Relaxed surfaces of MgLi2Ni2 (R-3m)

Miller indices refer to the conventional cell with roughly a = 4.0 Å, c = 13.1 Å. A slab's termination, or an adsorbate's site, needn't be the most stable one. Unless it was free, the lattice is the bulk crystal's, which may come from another functional.

A (01-12) slab (20 Li, 10 Mg and 20 Ni atoms), relaxed in PBEsol with the first 24 atoms held:
50
Lattice="4.9493 0 0 0 8.2061 0 0 0 29.9194" pbc="T T F"
Ni 0.52 2.052 11.49
Ni 0.52 6.155 11.49
Ni 4.277 0 12.189
Ni 4.277 4.103 12.189
Li 3.023 2.052 12.855
Li 3.023 6.155 12.855
Mg 1.548 0 13.4
Mg 1.548 4.103 13.4
Li 0.073 2.052 13.945
Li 0.073 6.155 13.945
Ni 3.768 0 14.61
Ni 3.768 4.103 14.61
Ni 2.576 2.052 15.309
Ni 2.576 6.155 15.309
Li 1.322 0 15.975
Li 1.322 4.103 15.975
Mg 4.796 2.052 16.52
Mg 4.796 6.155 16.52
Li 3.321 0 17.065
Li 3.321 4.103 17.065
Ni 2.068 2.052 17.73
Ni 2.068 6.155 17.73
Ni 0.875 0 18.429
Ni 0.875 4.103 18.429
Li 2.436 2.027 7.01
Li 2.437 6.179 7.01
Mg 4.865 0.001 7.516
Li 4.664 4.103 7.818
Ni 2.301 0 8.525
Ni 2.047 4.103 8.488
Ni 1.126 1.993 9.138
Ni 1.125 6.214 9.139
Li 4.76 0.001 9.982
Mg 3.477 2.448 9.972
Mg 3.477 5.759 9.971
Li 1.201 4.103 10.595
Li 2.07 0.001 10.85
Li 4.274 2.051 19.069
Li 0.194 6.154 19.324
Li 1.584 2.051 19.937
Mg 2.867 4.498 19.948
Mg 2.867 7.809 19.948
Ni 0.269 0.059 20.781
Ni 0.27 4.044 20.78
Ni 4.043 2.051 21.394
Ni 4.298 6.154 21.432
Li 1.68 6.155 22.101
Mg 1.479 2.051 22.404
Li 3.908 0.025 22.909
Li 3.907 4.078 22.909

A (01-12) slab (10 Li, 5 Mg and 10 Ni atoms), relaxed in PBEsol with the first 11 atoms held:
25
Lattice="4.103 0 0 0 4.9493 0 0 0 29.3745" pbc="T T F"
Ni 2.052 0.52 11.49
Ni 0 4.277 12.189
Li 2.052 3.023 12.855
Mg 0 1.548 13.4
Li 2.052 0.073 13.945
Ni 0 3.768 14.61
Ni 2.052 2.576 15.309
Li 0 1.322 15.975
Mg 2.052 4.796 16.52
Li 0 3.321 17.065
Ni 2.052 2.068 17.73
Li 2.052 2.344 6.906
Mg 0 4.719 7.527
Ni 0 2.19 8.475
Ni 2.052 1.035 9.041
Mg 2.052 3.429 9.772
Li 0 0.077 10.03
Li 0 2.124 10.902
Ni 0 0.871 18.295
Li 2.052 4.807 19.097
Mg 0 2.806 19.852
Ni 0 0.214 20.579
Ni 2.052 4.191 21.237
Li 2.052 1.634 21.683
Li 0 3.989 22.754

A (10-11) slab (10 Li, 5 Mg and 10 Ni atoms), relaxed in PBEsol:
25
Lattice="4.103 0 0 -2.0515 4.5041 0 0 0 30.8626" pbc="T T F"
Li 2.052 1.742 6.711
Ni 0 2.489 8.146
Mg 2.052 4.451 8.114
Ni 2.052 2.169 9.216
Li 0 3.968 9.952
Li 0 1.534 10.501
Ni 2.052 3.335 11.333
Mg 2.052 0.951 12.07
Ni 0 2.989 12.631
Li 0 0.233 13.421
Li 2.052 2.575 14.039
Ni 0 4.309 14.751
Mg 0 1.869 15.431
Ni 2.052 3.933 16.112
Li 2.052 1.163 16.824
Li 0 3.505 17.442
Ni 0 0.749 18.231
Mg 2.052 2.786 18.792
Ni 2.052 0.403 19.53
Li 0 2.204 20.362
Li 2.052 4.273 20.911
Ni 2.052 1.568 21.647
Ni 0 1.248 22.716
Mg 0 3.79 22.749
Li 2.052 1.996 24.151

A (0001) slab (16 Li, 8 Mg and 16 Ni atoms), relaxed in PBEsol with the first 22 atoms held:
40
Lattice="4.103 0 0 0 7.1067 0 0 0 31.7023" pbc="T T F"
Mg 0 2.369 11.506
Mg 2.052 5.922 11.506
Li 0 0 12.54
Li 2.052 3.553 12.54
Ni 2.052 1.184 13.322
Ni 0 4.738 13.322
Ni 0 2.369 14.035
Ni 2.052 5.922 14.035
Li 0 0 14.817
Li 2.052 3.553 14.817
Mg 2.052 1.184 15.851
Mg 0 4.738 15.851
Li 0 2.369 16.886
Li 2.052 5.922 16.886
Ni 0 0 17.668
Ni 2.052 3.553 17.668
Ni 2.052 1.184 18.38
Ni 0 4.738 18.38
Li 0 2.369 19.162
Li 2.052 5.922 19.162
Mg 0 0 20.197
Mg 2.052 3.553 20.197
Li 2.052 2.553 7.373
Mg 0 0.364 7.573
Li 0 4.662 7.903
Ni 0 2.476 9.034
Ni 2.052 6.025 9.012
Ni 2.052 3.707 9.522
Li 2.052 1.263 9.917
Ni 0 7.058 9.949
Li 0 4.723 10.355
Li 2.052 1.199 21.347
Li 0 4.659 21.786
Ni 2.052 5.971 21.754
Ni 0 2.215 22.18
Ni 2.052 3.446 22.668
Ni 0 7.004 22.691
Li 2.052 1.26 23.799
Mg 2.052 5.558 24.129
Li 0 3.37 24.329

A (12-35) slab (18 Li, 9 Mg and 18 Ni atoms), relaxed in PBEsol with the first 15 atoms held:
45
Lattice="4.9493 0 0 1.7007 10.7215 0 0 0 24.0229" pbc="T T F"
Li 1.773 10.71 10.742
Mg 1.548 2.11 10.818
Ni 5.469 8.554 10.782
Li 3.023 4.231 10.893
Ni 4.277 6.387 10.853
Li 5.022 3.914 11.936
Ni 3.768 1.758 11.976
Mg 1.548 6.035 12.011
Ni 4.277 10.313 12.047
Li 3.023 8.157 12.087
Li 5.022 7.839 13.13
Ni 2.576 3.517 13.241
Ni 3.768 5.683 13.17
Mg 6.497 9.961 13.205
Li 1.322 1.36 13.281
Li 2.186 9.775 6.385
Li 4.594 7.733 6.678
Li 4.875 2.962 7.183
Mg 2.949 0.433 7.339
Ni 2.015 7.459 7.389
Ni 1.135 5.349 7.619
Ni 0.439 0.628 8.444
Li 2.189 3.044 8.353
Mg 3.568 5.603 8.352
Ni 5.992 9.232 8.551
Mg 3.4 8.633 9.284
Li 1.26 6.776 9.442
Ni 5.396 4.427 9.603
Ni 4.308 2.351 9.674
Li 2.941 0.232 9.812
Li 3.403 1.117 14.211
Ni 3.737 9.719 14.349
Ni 2.649 7.644 14.42
Li 1.836 5.294 14.581
Mg 4.645 3.437 14.739
Ni 2.053 2.839 15.472
Ni 0.956 0.721 15.578
Mg 4.477 6.468 15.671
Li 5.856 9.027 15.67
Ni 1.96 6.722 16.404
Ni 1.08 4.612 16.634
Mg 3.395 0.916 16.684
Li 3.17 9.108 16.84
Li 3.451 4.338 17.345
Li 0.91 2.296 17.638
